Relaxed surfaces of Pt5Si9 (P63/mmc)

Miller indices refer to the conventional cell with roughly a = 4.0 Å, c = 32.3 Å. A slab's termination, or an adsorbate's site, needn't be the most stable one. Unless it was free, the lattice is the bulk crystal's, which may come from another functional.

A (10-10) slab (40 Pt and 72 Si atoms), relaxed in r2SCAN with the first 76 atoms held:
112
Lattice="3.9928 0 0 0 32.3722 0 0 0 31.5094" pbc="T T F"
Si 0 0.919 11.721
Pt 0 3.405 11.721
Si 0 5.943 11.721
Si 0 10.243 11.721
Pt 0 12.781 11.721
Si 0 15.267 11.721
Si 0 20.529 11.721
Pt 0 22.919 11.721
Pt 0 25.639 11.721
Si 0 28.029 11.721
Si 1.996 4.343 12.873
Pt 1.996 6.733 12.873
Pt 1.996 9.453 12.873
Si 1.996 11.843 12.873
Si 1.996 17.106 12.873
Pt 1.996 19.591 12.873
Si 1.996 22.129 12.873
Si 1.996 26.429 12.873
Pt 1.996 28.968 12.873
Si 1.996 31.453 12.873
Pt 0 0 14.026
Si 0 2.511 14.026
Si 0 8.093 14.026
Si 0 13.675 14.026
Pt 0 16.186 14.026
Si 0 18.698 14.026
Si 0 24.279 14.026
Si 0 29.861 14.026
Si 1.996 0.919 15.178
Pt 1.996 3.405 15.178
Si 1.996 5.943 15.178
Si 1.996 10.243 15.178
Pt 1.996 12.781 15.178
Si 1.996 15.267 15.178
Si 1.996 20.529 15.178
Pt 1.996 22.919 15.178
Pt 1.996 25.639 15.178
Si 1.996 28.029 15.178
Si 0 4.343 16.331
Pt 0 6.733 16.331
Pt 0 9.453 16.331
Si 0 11.843 16.331
Si 0 17.106 16.331
Pt 0 19.591 16.331
Si 0 22.129 16.331
Si 0 26.429 16.331
Pt 0 28.968 16.331
Si 0 31.453 16.331
Pt 1.996 0 17.484
Si 1.996 2.511 17.484
Si 1.996 8.093 17.484
Si 1.996 13.675 17.484
Pt 1.996 16.186 17.484
Si 1.996 18.698 17.484
Si 1.996 24.279 17.484
Si 1.996 29.861 17.484
Si 0 0.919 18.636
Pt 0 3.405 18.636
Si 0 5.943 18.636
Si 0 10.243 18.636
Pt 0 12.781 18.636
Si 0 15.267 18.636
Si 0 20.529 18.636
Pt 0 22.919 18.636
Pt 0 25.639 18.636
Si 0 28.029 18.636
Si 1.996 4.343 19.789
Pt 1.996 6.733 19.789
Pt 1.996 9.453 19.789
Si 1.996 11.843 19.789
Si 1.996 17.106 19.789
Pt 1.996 19.591 19.789
Si 1.996 22.129 19.789
Si 1.996 26.429 19.789
Pt 1.996 28.968 19.789
Si 1.996 31.453 19.789
Si 0 24.279 7.688
Si 1.996 20.525 8.335
Si 1.996 28.033 8.335
Pt 1.996 22.917 8.492
Pt 1.996 25.641 8.492
Si 0 22.015 9.443
Si 0 26.543 9.443
Si 0 17.1 9.497
Pt 0 19.551 9.46
Pt 0 29.008 9.46
Si 0 31.458 9.497
Si 1.996 18.644 10.547
Si 1.996 29.914 10.547
Pt 1.996 0.021 10.599
Si 1.996 2.481 10.648
Si 1.996 13.705 10.648
Pt 1.996 16.166 10.599
Si 1.996 24.279 10.63
Si 0 8.093 20.88
Pt 0 16.207 20.91
Si 0 18.667 20.862
Si 0 29.891 20.862
Pt 0 32.352 20.91
Si 0 2.458 20.962
Si 0 13.728 20.962
Si 1.996 0.914 22.012
Pt 1.996 3.365 22.049
Pt 1.996 12.821 22.049
Si 1.996 15.272 22.012
Si 1.996 5.829 22.066
Si 1.996 10.357 22.066
Pt 0 6.731 23.017
Pt 0 9.455 23.017
Si 0 4.339 23.175
Si 0 11.847 23.175
Si 1.996 8.093 23.821

A (10-19) slab (50 Pt and 90 Si atoms), relaxed in r2SCAN with the first 53 atoms held:
140
Lattice="3.9928 0 0 1.9964 44.9051 0 0 0 27.3121" pbc="T T F"
Si 3.993 12.603 11.357
Si 1.996 37.58 11.385
Pt 3.993 22.913 11.675
Pt 1.996 31.267 11.712
Si 3.993 39.526 11.657
Si 1.996 24.692 11.786
Si 3.993 9.858 11.915
Si 1.996 21.544 11.958
Pt 1.996 8.415 12.127
Si 1.996 41.645 12.096
Si 3.993 6.94 12.308
Si 3.993 27.041 12.446
Pt 1.996 35.319 12.41
Si 3.993 43.598 12.374
Si 1.996 18.793 12.511
Pt 3.993 17.318 12.692
Si 1.996 28.993 12.724
Si 3.993 4.189 12.861
Si 1.996 15.876 12.904
Si 3.993 1.041 13.033
Pt 1.996 2.821 13.144
Pt 1.996 39.371 13.107
Si 3.993 31.112 13.162
Si 1.996 33.059 13.434
Si 1.996 13.13 13.462
Pt 3.993 24.874 13.56
Pt 3.993 11.669 13.656
Si 1.996 10.207 13.85
Pt 1.996 43.369 13.752
Si 3.993 35.183 13.878
Pt 1.996 20.517 14.168
Pt 3.993 28.871 14.205
Si 1.996 37.13 14.15
Si 3.993 22.296 14.279
Si 1.996 7.462 14.408
Si 3.993 19.148 14.451
Pt 3.993 6.019 14.62
Si 3.993 39.249 14.588
Si 1.996 4.544 14.801
Si 1.996 24.645 14.939
Pt 3.993 32.923 14.902
Si 1.996 41.201 14.866
Si 3.993 16.397 15.004
Pt 1.996 14.922 15.185
Si 3.993 26.597 15.216
Si 1.996 1.793 15.354
Si 3.993 13.479 15.397
Si 3.993 43.55 15.526
Pt 3.993 0.424 15.637
Pt 3.993 36.975 15.6
Si 1.996 28.716 15.655
Si 3.993 30.662 15.927
Si 3.993 10.734 15.955
Si 3.992 1.354 7.136
Si 1.996 2.786 7.397
Si 1.997 23.382 7.656
Si 1.997 20.397 7.806
Pt 3.993 21.864 7.839
Si 1.996 37.189 7.953
Pt 1.994 39.564 7.989
Si 3.993 8.951 8.068
Si 3.992 6.043 8.304
Pt 1.996 7.534 8.29
Si 3.993 35.879 8.278
Si 1.997 18.011 8.368
Pt 1.996 44.178 8.372
Pt 3.992 3.392 8.675
Pt 3.993 16.466 8.734
Si 1.997 14.95 8.818
Si 1.996 41.832 8.949
Pt 3.994 29.195 8.982
Si 3.991 40.033 9.026
Si 1.996 12.459 9.281
Pt 1.997 25.172 9.255
Si 3.993 26.779 9.312
Si 3.993 23.795 9.376
Pt 3.993 33.707 9.366
Pt 3.993 10.933 9.602
Si 3.992 44 9.61
Si 3.992 1.201 9.817
Si 1.997 9.439 9.803
Pt 3.993 37.723 10.042
Si 3.993 21.103 10.06
Si 1.997 29.413 10.093
Si 3.993 31.384 10.094
Pt 1.997 19.713 10.296
Si 1.996 6.551 10.415
Si 3.993 18.245 10.35
Si 1.996 3.465 10.513
Si 1.996 33.429 10.586
Pt 3.993 5.184 10.707
Pt 3.992 41.806 10.668
Si 3.993 15.503 10.927
Si 3.993 35.468 10.973
Pt 1.996 0.913 11.2
Pt 1.996 14.088 11.238
Pt 1.997 27.151 11.164
Pt 1.996 9.251 16.074
Pt 1.996 22.444 16.076
Pt 3.993 41.091 16.157
Si 3.993 7.836 16.385
Si 1.997 32.684 16.353
Pt 1.996 26.454 16.543
Pt 3.992 18.167 16.611
Si 3.993 34.789 16.668
Si 1.996 19.892 16.795
Si 1.996 16.806 16.895
Pt 1.996 3.626 17.016
Si 3.993 5.094 16.962
Si 3.993 38.803 17.216
Si 3.993 2.24 17.253
Pt 1.996 30.431 17.341
Si 1.996 36.894 17.254
Si 1.996 13.916 17.515
Si 3.993 22.256 17.467
Si 1.996 24.272 17.631
Pt 3.993 12.416 17.709
Pt 1.996 34.549 17.874
Si 1.996 44.473 17.941
Si 1.996 10.888 18.027
Si 1.996 41.528 18.028
Pt 3.993 43.098 18.049
Pt 1.996 39.125 18.3
Si 1.997 28.144 18.411
Si 1.996 8.389 18.494
Pt 3.993 6.874 18.577
Pt 3.993 20.053 18.588
Si 3.993 26.747 18.635
Si 1.997 5.333 18.941
Pt 3.993 24.288 18.864
Pt 1.996 15.834 19.022
Si 3.993 17.334 19.001
Si 1.997 32.408 19.027
Si 3.993 30.997 19.065
Si 3.992 14.407 19.241
Pt 3.993 1.493 19.479
Si 1.997 2.953 19.512
Si 3.993 44.883 19.661
Si 1.996 20.712 19.858
Si 3.993 22.175 20.085

A (0001) slab (10 Pt and 18 Si atoms), relaxed in r2SCAN with the first 20 atoms held:
28
Lattice="3.9928 0 0 -1.9964 3.4579 0 0 0 45.0002" pbc="T T F"
Pt 0 2.305 11.434
Si 1.996 1.153 12.372
Si 0 2.305 13.972
Pt 1.996 1.153 14.763
Si 0 0 16.123
Pt 1.996 1.153 17.482
Si 0 2.305 18.273
Si 1.996 1.153 19.873
Pt 0 2.305 20.811
Si 0 0 21.704
Si 0 2.305 23.296
Pt 0 0 24.216
Si 1.996 1.153 25.135
Si 0 0 26.727
Pt 1.996 1.153 27.62
Si 0 2.305 28.558
Si 1.996 1.153 30.158
Pt 0 2.305 30.949
Si 0 0 32.309
Pt 0 2.305 33.669
Si 1.996 1.153 7.347
Pt 0 0 8.116
Si 0 2.305 8.939
Si 0 0 10.578
Si 1.996 1.153 34.427
Si 0 2.305 36.066
Pt 1.996 1.153 36.918
Si 0 0 37.637

A (1 0 -1 11) slab (50 Pt and 90 Si atoms), relaxed in r2SCAN with the first 56 atoms held:
140
Lattice="3.9928 0 0 1.9964 49.9475 0 0 0 25.2559" pbc="T T F"
Si 3.993 14.598 10.527
Si 3.993 11.65 10.62
Pt 1.996 13.124 10.574
Pt 3.993 32.819 10.595
Pt 1.996 43.376 10.552
Si 3.993 8.863 10.902
Si 1.996 28.541 10.904
Si 3.993 39.132 10.9
Si 3.993 5.92 11.002
Pt 1.996 7.406 10.969
Si 1.996 49.926 11.134
Si 3.993 3.128 11.277
Pt 1.996 1.738 11.422
Si 3.993 30.455 11.375
Si 1.996 41.042 11.366
Pt 1.996 47.289 11.592
Pt 3.993 36.781 11.694
Pt 1.996 26.273 11.796
Pt 3.993 21.877 11.966
Si 1.996 32.52 12.023
Si 3.993 43.107 12.013
Si 1.996 20.487 12.111
Si 1.996 23.636 12.254
Pt 3.993 16.208 12.419
Si 1.996 17.694 12.387
Si 1.996 14.752 12.486
Si 3.993 34.43 12.488
Si 1.996 45.021 12.485
Pt 3.993 10.491 12.815
Si 1.996 11.964 12.768
Pt 1.996 30.186 12.837
Pt 3.993 40.743 12.793
Si 1.996 9.017 12.862
Si 1.996 6.23 13.143
Si 3.993 25.907 13.145
Si 1.996 36.499 13.141
Si 1.996 3.287 13.243
Pt 3.993 4.773 13.21
Si 3.993 47.293 13.375
Si 1.996 0.495 13.518
Si 1.996 27.822 13.616
Si 3.993 38.409 13.607
Pt 1.996 49.052 13.664
Pt 3.993 44.656 13.833
Pt 1.996 34.148 13.935
Pt 3.993 23.639 14.037
Pt 1.996 19.243 14.207
Si 3.993 29.887 14.264
Si 1.996 40.473 14.254
Si 3.993 17.853 14.352
Si 3.993 21.003 14.496
Si 3.993 15.061 14.628
Si 3.993 12.118 14.727
Pt 1.996 13.575 14.66
Si 1.996 31.796 14.729
Si 3.993 42.388 14.726
Si 3.994 39.046 7.404
Si 1.996 25.329 7.479
Si 3.993 48.141 7.541
Si 1.997 37.722 7.665
Pt 3.992 41.398 7.7
Si 1.996 22.928 7.811
Pt 3.992 26.669 7.808
Pt 1.997 30.805 7.762
Si 1.996 49.459 7.772
Si 1.996 19.862 7.895
Pt 3.992 21.37 7.993
Si 1.996 28.39 7.997
Si 1.996 17.372 8.176
Pt 3.993 1.755 8.326
Si 1.996 14.238 8.316
Pt 3.993 15.789 8.422
Si 1.997 11.657 8.538
Pt 1.996 35.436 8.501
Pt 3.993 45.946 8.51
Si 1.997 8.511 8.697
Pt 3.993 10.066 8.811
Si 3.993 31.17 8.818
Si 1.996 41.779 8.768
Si 1.997 5.959 8.918
Si 3.993 43.564 8.892
Si 1.996 2.818 9.035
Si 1.996 33.044 8.952
Pt 3.994 4.439 9.169
Pt 3.992 49.856 9.442
Pt 3.993 28.773 9.621
Pt 1.996 39.4 9.579
Si 3.993 35.083 9.703
Si 1.996 45.671 9.732
Si 3.992 22.996 9.758
Pt 1.996 24.379 9.852
Si 3.993 20.289 10.133
Si 3.992 25.98 10.066
Si 3.992 17.398 10.191
Pt 1.996 18.867 10.249
Si 3.993 47.638 10.234
Si 1.997 37.052 10.266
Pt 3.993 27.553 14.927
Pt 1.996 38.131 14.92
Pt 1.997 7.827 15.001
Si 3.993 9.306 15.054
Si 3.993 6.385 15.168
Pt 1.997 2.113 15.384
Si 3.993 3.585 15.434
Si 1.996 23.313 15.4
Si 3.993 33.83 15.363
Si 3.993 0.703 15.504
Si 1.997 45.135 15.509
Pt 3.993 46.65 15.736
Si 3.993 25.276 15.793
Si 1.997 35.847 15.799
Si 1.997 48.003 15.88
Pt 3.993 31.473 16.112
Pt 1.997 21.022 16.273
Pt 1.997 41.836 16.272
Pt 3.992 16.625 16.425
Si 1.996 18.16 16.467
Si 1.996 15.078 16.687
Pt 3.993 10.926 16.815
Si 1.996 12.48 16.933
Si 3.993 29.084 16.922
Pt 1.996 25.174 17.019
Si 1.996 27.653 17.016
Pt 3.994 35.656 17.003
Si 3.994 38.11 16.972
Si 1.998 39.528 16.99
Si 1.996 9.314 17.076
Pt 3.993 5.17 17.229
Si 1.997 6.737 17.309
Si 3.993 42.79 17.27
Si 1.996 3.611 17.469
Si 3.993 21.523 17.617
Pt 1.997 44.278 17.698
Pt 1.997 49.586 17.667
Si 1.997 1.144 17.752
Si 3.993 48.034 17.827
Si 1.997 31.976 17.909
Si 3.993 33.376 17.916
Si 1.996 22.946 18.014
Si 3.994 45.632 18.092

A (10-11) slab (40 Pt and 72 Si atoms), relaxed in r2SCAN with the first 73 atoms held:
112
Lattice="3.9928 0 0 1.9964 32.5564 0 0 0 31.8402" pbc="T T F"
Pt 1.996 2.528 11.625
Si 3.993 12.863 11.57
Pt 3.993 15.36 11.837
Si 1.996 25.668 11.778
Si 1.996 5.052 11.895
Pt 1.996 28.192 12.048
Si 3.993 17.857 12.103
Si 1.996 30.663 12.312
Si 1.996 9.328 12.351
Pt 1.996 11.852 12.621
Si 3.993 23.407 12.696
Si 3.993 3.339 12.871
Si 1.996 14.323 12.885
Pt 3.993 5.716 13.125
Si 3.993 28.957 13.289
Pt 3.993 8.42 13.414
Si 1.996 19.556 13.444
Pt 3.993 31.455 13.556
Si 3.993 10.797 13.667
Pt 1.996 21.933 13.698
Si 1.996 1.395 13.822
Pt 1.996 24.637 13.987
Si 3.993 16.029 14.226
Si 1.996 27.014 14.241
Si 1.996 6.945 14.415
Pt 3.993 18.501 14.49
Si 3.993 21.024 14.76
Si 1.996 32.246 14.799
Si 1.996 12.495 15.008
Pt 3.993 2.161 15.063
Si 3.993 25.301 15.217
Si 3.993 4.685 15.333
Pt 1.996 14.993 15.275
Si 1.996 17.49 15.542
Pt 3.993 27.824 15.486
Si 3.993 8.961 15.79
Si 3.993 30.295 15.75
Pt 3.993 11.485 16.059
Si 1.996 23.04 16.134
Si 1.996 2.972 16.309
Si 3.993 13.956 16.323
Pt 1.996 5.348 16.563
Si 1.996 28.59 16.727
Pt 1.996 8.053 16.852
Si 3.993 19.188 16.882
Pt 1.996 31.087 16.994
Si 1.996 10.43 17.106
Pt 3.993 21.565 17.136
Si 3.993 1.028 17.261
Pt 3.993 24.27 17.425
Si 1.996 15.662 17.665
Si 3.993 26.647 17.679
Si 3.993 6.578 17.854
Pt 1.996 18.133 17.929
Si 1.996 20.657 18.198
Si 3.993 31.879 18.238
Si 3.993 12.128 18.446
Pt 1.996 1.794 18.502
Pt 3.993 14.625 18.713
Si 1.996 24.933 18.655
Si 1.996 4.318 18.771
Pt 1.996 27.457 18.925
Si 3.993 17.123 18.98
Si 1.996 8.594 19.228
Si 1.996 29.928 19.189
Pt 1.996 11.118 19.498
Si 3.993 22.673 19.573
Si 3.993 2.604 19.747
Si 1.996 13.589 19.762
Pt 3.993 4.981 20.001
Si 3.993 28.223 20.166
Pt 3.993 7.686 20.29
Si 1.996 18.821 20.321
Pt 1.996 25.26 7.643
Si 1.996 27.67 7.556
Si 3.993 26.004 8.484
Pt 3.993 28.532 8.647
Si 3.993 30.978 8.945
Si 1.996 23.614 9.445
Si 1.996 29.359 9.832
Si 3.993 19.937 10.09
Pt 1.996 31.815 10.137
Pt 3.993 22.297 10.348
Si 3.993 1.719 10.447
Pt 3.993 24.997 10.723
Si 3.993 27.396 10.831
Si 1.996 16.413 10.87
Pt 1.996 18.853 11.092
Si 1.996 0.08 11.337
Si 1.996 21.324 11.312
Pt 1.996 21.343 20.433
Pt 3.993 30.687 20.402
Si 3.993 10.09 20.554
Si 1.996 0.598 20.713
Si 3.993 15.356 21.118
Si 1.996 6.224 21.227
Pt 3.993 17.82 21.331
Si 3.993 20.305 21.437
Si 1.996 31.522 21.593
Pt 3.993 1.396 21.888
Si 1.996 11.848 21.91
Pt 1.996 14.322 22.115
Si 3.993 3.846 22.169
Si 1.996 16.771 22.356
Si 3.993 8.362 22.644
Pt 3.993 10.821 22.894
Si 1.996 2.254 23.115
Si 3.993 13.26 23.115
Pt 1.996 4.651 23.208
Pt 1.996 7.362 23.497
Si 1.996 9.723 23.909
Si 3.993 5.926 24.154

A (10-12) slab (40 Pt and 72 Si atoms), relaxed in r2SCAN with the first 70 atoms held:
112
Lattice="3.9928 0 0 0 33.1027 0 0 0 31.6868" pbc="T T F"
Pt 0 7.318 11.619
Si 1.996 13.244 11.706
Si 1.996 24.642 11.784
Si 0 9.656 12.118
Si 0 31.594 12.09
Pt 1.996 27.124 12.314
Si 1.996 5.747 12.462
Si 0 22.299 12.462
Pt 0 0.922 12.61
Si 1.996 18.39 12.806
Si 1.996 29.555 12.833
Si 0 3.404 13.14
Si 0 14.802 13.218
Pt 1.996 20.728 13.305
Si 1.996 11.206 13.628
Si 0 27.757 13.628
Pt 0 17.232 13.737
Si 1.996 1.598 13.933
Pt 1.996 23.388 13.873
Si 0 7.609 14.038
Pt 1.996 13.662 14.153
Pt 0 30.213 14.153
Si 0 19.714 14.267
Pt 1.996 3.936 14.432
Si 1.996 25.725 14.373
Pt 0 10.091 14.569
Si 1.996 16.118 14.677
Si 0 32.669 14.677
Pt 1.996 6.596 15
Si 0 12.522 15.088
Si 0 23.92 15.165
Si 1.996 8.933 15.5
Si 1.996 30.871 15.472
Pt 0 26.402 15.696
Si 0 5.025 15.843
Si 1.996 21.576 15.843
Pt 1.996 0.199 15.991
Si 0 17.668 16.187
Si 0 28.832 16.215
Si 1.996 2.681 16.521
Si 1.996 14.079 16.599
Pt 0 20.005 16.686
Si 0 10.483 17.009
Si 1.996 27.035 17.009
Pt 1.996 16.51 17.118
Si 0 0.876 17.314
Pt 0 22.665 17.255
Si 1.996 6.887 17.42
Pt 0 12.939 17.534
Pt 1.996 29.491 17.534
Si 1.996 18.992 17.649
Pt 0 3.213 17.814
Si 0 25.003 17.754
Pt 1.996 9.369 17.95
Si 0 15.395 18.059
Si 1.996 31.947 18.059
Pt 0 5.873 18.382
Si 1.996 11.799 18.469
Si 1.996 23.197 18.547
Si 0 8.211 18.881
Si 0 30.149 18.853
Pt 1.996 25.679 19.077
Si 1.996 4.302 19.225
Si 0 20.854 19.225
Pt 0 32.579 19.373
Si 1.996 16.945 19.569
Si 1.996 28.11 19.596
Si 0 1.959 19.903
Si 0 13.357 19.981
Pt 1.996 19.283 20.068
Pt 1.996 24.66 7.627
Si 1.996 27.065 7.792
Si 0 25.315 8.539
Pt 0 27.814 8.964
Si 1.996 22.842 9.255
Si 0 19.112 9.515
Si 0 30.213 9.514
Si 1.996 15.517 9.9
Pt 0 21.433 10.018
Si 1.996 28.516 10.234
Si 0 11.946 10.337
Pt 1.996 17.92 10.387
Si 1.996 8.389 10.737
Pt 0 24.08 10.663
Pt 0 14.358 10.799
Pt 1.996 30.928 10.797
Si 1.996 20.357 10.872
Si 0 26.454 11.019
Pt 1.996 10.807 11.22
Si 0 16.793 11.263
Si 1.996 0.225 11.361
Si 0 26.376 20.326
Si 1.996 9.808 20.424
Pt 0 15.794 20.467
Si 1.996 0.147 20.668
Si 0 6.244 20.815
Pt 1.996 12.243 20.888
Si 0 18.212 20.949
Pt 0 28.776 20.89
Pt 1.996 2.521 21.024
Pt 0 8.681 21.299
Si 1.996 14.655 21.35
Si 0 31.188 21.453
Pt 1.996 5.168 21.669
Si 0 11.084 21.787
Si 1.996 7.489 22.172
Si 1.996 29.491 22.173
Si 0 3.759 22.432
Pt 1.996 31.89 22.723
Si 1.996 1.286 23.148
Si 0 32.638 23.895
Pt 0 1.941 24.06

A (10-16) slab (40 Pt and 72 Si atoms), relaxed in r2SCAN with the first 44 atoms held:
112
Lattice="3.9928 0 0 0 38.4501 0 0 0 26.3394" pbc="T T F"
Pt 1.996 8.581 11.24
Si 1.996 4.381 11.287
Si 1.996 0.249 11.376
Si 0 2.412 11.394
Si 0 19.474 11.376
Si 0 6.814 11.477
Si 1.996 26.039 11.477
Si 1.996 34.566 11.466
Si 0 36.736 11.488
Si 1.996 13.379 11.577
Si 1.996 30.44 11.56
Si 0 32.604 11.577
Pt 0 24.272 11.714
Si 0 28.471 11.667
Pt 0 12.005 12.066
Si 1.996 22.985 12.258
Si 1.996 10.593 12.53
Si 0 16.889 12.458
Pt 0 4.425 12.684
Pt 0 0.379 12.829
Pt 1.996 15.493 12.933
Pt 0 34.718 12.933
Pt 0 30.608 13.036
Pt 0 26.562 13.181
Si 1.996 20.394 13.335
Si 0 14.097 13.407
Si 1.996 8.002 13.608
Pt 0 18.982 13.799
Si 0 2.516 14.198
Pt 0 6.715 14.152
Si 1.996 0.547 14.305
Si 1.996 17.608 14.288
Si 0 36.833 14.288
Si 1.996 4.948 14.388
Si 0 24.173 14.388
Si 0 32.7 14.377
Si 1.996 34.871 14.399
Si 0 11.513 14.489
Si 0 28.574 14.471
Si 1.996 30.738 14.489
Pt 1.996 22.406 14.625
Si 1.996 26.605 14.578
Pt 1.996 10.139 14.977
Si 0 21.119 15.169
Si 0 3.532 7.465
Pt 0 34.582 7.622
Si 1.996 23.942 7.695
Pt 0 29.896 7.874
Si 1.996 11.72 7.973
Pt 0 22.507 8.149
Pt 0 1.208 8.191
Si 0 5.947 8.259
Pt 0 10.344 8.417
Si 1.996 21.074 8.384
Si 0 36.908 8.369
Si 0 32.317 8.459
Si 1.996 4.212 8.646
Si 0 27.587 8.625
Si 1.996 0.13 8.652
Si 1.996 8.873 8.749
Si 0 15.299 8.758
Si 1.996 34.506 8.776
Pt 1.996 26.005 8.92
Si 1.996 30.388 8.889
Pt 1.996 13.899 9.196
Si 0 24.689 9.286
Si 1.996 18.861 9.397
Si 0 12.48 9.597
Pt 1.996 6.357 9.682
Pt 1.996 2.259 10.039
Pt 0 17.438 10.001
Pt 1.996 32.461 10.149
Pt 1.996 36.606 10.095
Pt 1.996 28.336 10.378
Si 1.996 16.036 10.467
Si 0 22.184 10.482
Si 0 9.85 10.716
Pt 1.996 20.87 10.986
Si 1.996 15.021 15.392
Pt 1.996 2.65 15.477
Si 0 8.745 15.465
Pt 1.996 36.97 15.735
Pt 0 13.601 15.76
Pt 1.996 32.837 15.779
Pt 1.996 28.736 15.861
Pt 1.996 24.687 16.063
Si 1.996 12.286 16.303
Si 0 18.425 16.28
Si 0 6.244 16.569
Pt 1.996 17.021 16.761
Si 1.996 0.62 16.98
Pt 1.996 4.944 16.955
Si 1.996 21.991 17.095
Si 1.996 34.933 17.143
Si 0 3.363 17.23
Si 1.996 30.833 17.244
Si 0 25.393 17.323
Si 0 15.612 17.361
Pt 0 20.563 17.44
Si 1.996 26.835 17.408
Si 0 32.703 17.418
Si 0 37.134 17.37
Si 1.996 9.769 17.489
Pt 0 8.361 17.882
Si 1.996 19.227 17.92
Si 0 29.59 17.928
Pt 0 1.064 18.022
Si 1.996 6.937 18.262
Si 0 13.356 18.348
Pt 0 34.938 18.317
Pt 1.996 11.949 18.622
Si 0 10.516 19.125

A (1 0 -1 12) slab (50 Pt and 90 Si atoms), relaxed in r2SCAN with the first 52 atoms held:
140
Lattice="3.9928 0 0 0 52.6285 0 0 0 25.8057" pbc="T T F"
Si 1.996 16.883 10.792
Si 1.996 8.194 10.897
Pt 0 9.68 10.927
Si 1.996 11.138 10.923
Si 1.996 37.452 10.923
Pt 0 3.997 11.139
Si 1.996 5.392 11.053
Pt 1.996 52.226 11.122
Si 0 48.029 11.364
Si 0 39.34 11.469
Pt 1.996 35.085 11.636
Si 0 30.797 11.762
Si 1.996 49.922 11.917
Pt 0 45.635 12.042
Si 1.996 41.38 12.21
Si 1.996 32.69 12.315
Pt 1.996 24.094 12.54
Si 0 22.699 12.625
Pt 0 28.494 12.557
Si 0 16.954 12.756
Pt 1.996 18.412 12.751
Si 0 19.898 12.782
Si 0 43.268 12.756
Si 0 11.208 12.887
Pt 1.996 12.683 12.903
Si 0 14.157 12.919
Si 0 25.84 12.903
Pt 1.996 38.997 12.903
Si 0 52.154 12.903
Si 0 5.467 13.024
Si 0 8.411 13.05
Si 0 34.726 13.05
Pt 1.996 6.953 13.054
Si 0 2.666 13.18
Pt 0 49.5 13.249
Pt 1.996 1.271 13.266
Si 1.996 45.303 13.491
Si 1.996 36.614 13.596
Pt 0 32.359 13.763
Si 1.996 28.071 13.889
Si 0 47.196 14.043
Pt 1.996 42.909 14.169
Si 0 38.654 14.337
Si 0 29.964 14.442
Pt 0 21.368 14.667
Pt 1.996 25.767 14.684
Si 1.996 19.973 14.752
Si 1.996 14.227 14.883
Pt 0 15.686 14.878
Si 1.996 17.171 14.909
Si 1.996 40.542 14.883
Si 1.996 8.482 15.014
Si 0 0.452 7.18
Si 1.996 1.855 7.664
Si 1.996 46.782 8.062
Si 0 48.314 8.102
Pt 0 50.812 8.084
Si 0 27.727 8.193
Si 0 22.261 8.396
Si 0 25.322 8.437
Si 0 16.624 8.594
Si 0 19.755 8.565
Pt 1.996 23.764 8.554
Pt 1.996 29.039 8.602
Si 0 10.869 8.702
Si 0 14.049 8.7
Pt 0 33.147 8.727
Si 0 8.269 8.835
Pt 1.996 18.172 8.752
Si 0 30.74 8.84
Pt 1.996 44.384 8.817
Si 0 5.17 8.924
Pt 1.996 12.421 8.888
Si 0 40.245 8.866
Pt 0 2.319 8.992
Pt 1.996 6.708 9.033
Si 1.996 41.874 9.054
Si 1.996 50.642 9.3
Pt 0 37.857 9.663
Si 1.996 33.558 9.779
Si 0 52.612 9.772
Si 0 35.415 9.984
Si 0 44.013 10.019
Pt 1.996 48.33 10.067
Si 1.996 25.319 10.386
Pt 0 26.694 10.532
Pt 1.996 31.094 10.473
Si 1.996 19.703 10.586
Si 1.996 22.589 10.64
Si 1.996 45.943 10.625
Si 1.996 13.958 10.719
Pt 0 21.167 10.7
Si 1.996 2.294 10.815
Pt 0 15.433 10.845
Si 1.996 28.313 10.848
Pt 0 41.725 10.889
Pt 0 36.269 14.917
Pt 0 9.932 14.96
Si 1.996 23.071 14.991
Si 1.996 49.681 14.958
Pt 0 4.199 15.106
Si 1.996 11.407 15.087
Si 1.996 2.776 15.165
Si 1.996 5.662 15.22
Si 1.996 32.05 15.181
Pt 1.996 46.9 15.333
Pt 0 51.299 15.274
Si 1.996 0.046 15.42
Pt 1.996 29.664 15.738
Si 0 33.981 15.786
Si 0 42.578 15.821
Si 0 25.382 16.033
Si 1.996 44.436 16.027
Pt 0 40.136 16.143
Si 1.996 27.352 16.506
Pt 1.996 18.657 16.773
Pt 0 23.046 16.814
Si 1.996 36.119 16.751
Pt 1.996 12.944 16.918
Si 0 20.195 16.882
Si 0 37.748 16.94
Si 0 17.096 16.971
Pt 1.996 33.61 16.989
Si 0 47.254 16.966
Pt 1.996 7.193 17.054
Si 0 11.317 17.106
Si 0 14.496 17.104
Pt 0 44.847 17.079
Si 0 5.611 17.241
Si 0 8.741 17.211
Pt 1.996 48.955 17.204
Pt 1.996 1.602 17.252
Si 0 0.043 17.369
Si 0 3.104 17.41
Si 0 50.267 17.613
Pt 0 27.182 17.722
Si 0 29.68 17.703
Si 1.996 31.211 17.743
Si 1.996 23.51 18.142
Si 0 24.913 18.626
